Relaxed surfaces of BaGeTeO6 (P312)

Miller indices refer to the conventional cell with roughly a = 5.1 Å, c = 5.8 Å. A slab's termination, or an adsorbate's site, needn't be the most stable one. Unless it was free, the lattice is the bulk crystal's, which may come from another functional.

A (11-22) slab (6 Ba, 6 Ge, 36 O and 6 Te atoms), relaxed in r2SCAN:
54
Lattice="7.764 0 0 0 8.8498 0 0 0 25.9739" pbc="T T F"
O 2.807 4.479 7.703
O 0.663 1.905 7.956
O 0.402 6.671 8.067
O 3.386 7.003 8.247
O 3.577 1.881 8.27
Ba 6.192 4.594 8.293
Ge 1.857 5.897 8.534
Te 2.02 2.946 8.56
O 0.855 4.324 9.21
O 5.073 8.842 9.728
Ba 7.748 8.695 9.849
Ge 3.974 1.473 10.095
O 5.397 2.751 10.083
O 5.288 6.116 10.107
Te 3.828 7.392 10.073
O 2.277 6.232 10.297
O 2.694 0.065 10.372
O 2.497 2.654 10.359
O 6.769 4.509 11.74
O 4.263 1.635 11.96
O 7.123 1.735 12.038
Te 5.639 2.972 12.013
Ge 5.526 5.918 12.043
O 4.116 7.161 11.973
O 6.951 7.181 12.044
Ba 1.665 4.443 12.141
O 4.374 4.422 12.266
O 0.67 8.847 13.708
Ba 3.379 0.018 13.833
Ge 7.282 1.493 13.931
O 5.857 2.756 13.929
O 5.685 6.16 13.936
O 0.928 2.736 14.001
O 0.781 6.06 14.014
Te 7.169 7.397 13.96
O 6.039 0.084 14.234
O 2.35 4.49 15.602
O 2.547 7.079 15.615
O 2.766 1.807 15.677
O 7.52 1.691 15.867
Te 1.216 2.967 15.901
Ge 1.07 5.898 15.879
O 7.411 7.176 15.891
Ba 5.06 4.27 16.124
O 7.734 4.417 16.246
O 4.189 8.749 16.764
Ge 3.187 1.472 17.44
Te 3.023 7.371 17.414
Ba 6.616 0.169 17.681
O 1.658 2.578 17.727
O 1.467 6.306 17.704
O 4.641 2.246 17.907
O 4.381 6.33 18.017
O 2.237 0.054 18.271

A (2-1-12) slab (6 Ba, 6 Ge, 36 O and 6 Te atoms), relaxed in r2SCAN:
54
Lattice="7.764 0 0 0 8.8498 0 0 0 27.719" pbc="T T F"
O 2.146 4.45 8.114
O 3.985 2.374 8.698
O 4.056 6.432 8.828
Ba 5.968 4.648 9.195
Te 2.387 3.005 9.327
Ge 2.513 5.878 9.359
O 0.486 2.738 9.483
O 0.627 6.108 9.459
O 0.086 0.01 9.766
O 2.88 4.417 10.508
Ba 4.538 8.798 10.508
O 2.34 1.62 10.663
O 2.412 7.204 10.727
Ge 0.455 1.451 10.943
Te 0.507 7.384 10.936
O 6.406 7.005 11.289
O 6.396 1.762 11.359
O 6.187 4.429 11.749
O 0.747 0.019 12.121
O 0.665 2.68 12.408
O 0.641 6.144 12.431
Te 6.587 2.941 12.918
Ge 6.605 5.877 12.905
Ba 2.596 4.44 13.117
O 4.741 2.745 13.43
O 4.779 6.076 13.371
O 4.475 0.002 13.646
O 7.049 4.427 14.072
O 6.744 1.651 14.348
O 6.782 7.17 14.289
Ba 1.163 0.015 14.601
Ge 4.918 1.452 14.814
Te 4.936 7.366 14.801
O 3.118 1.719 15.288
O 3.094 7.105 15.311
O 3.012 4.444 15.598
O 5.336 0.004 15.97
O 5.117 2.58 16.43
O 5.127 6.187 16.36
Te 3.252 2.959 16.783
Ge 3.305 5.876 16.776
O 1.347 2.779 16.992
O 1.419 6.045 17.056
Ba 6.985 4.373 17.211
O 0.879 8.842 17.211
O 3.674 4.435 17.953
O 3.273 7.163 18.236
O 3.132 1.683 18.26
Ge 1.246 1.453 18.36
Te 1.372 7.43 18.392
Ba 5.555 0.223 18.524
O 7.468 2.007 18.891
O 7.538 6.799 19.021
O 1.613 0.025 19.605
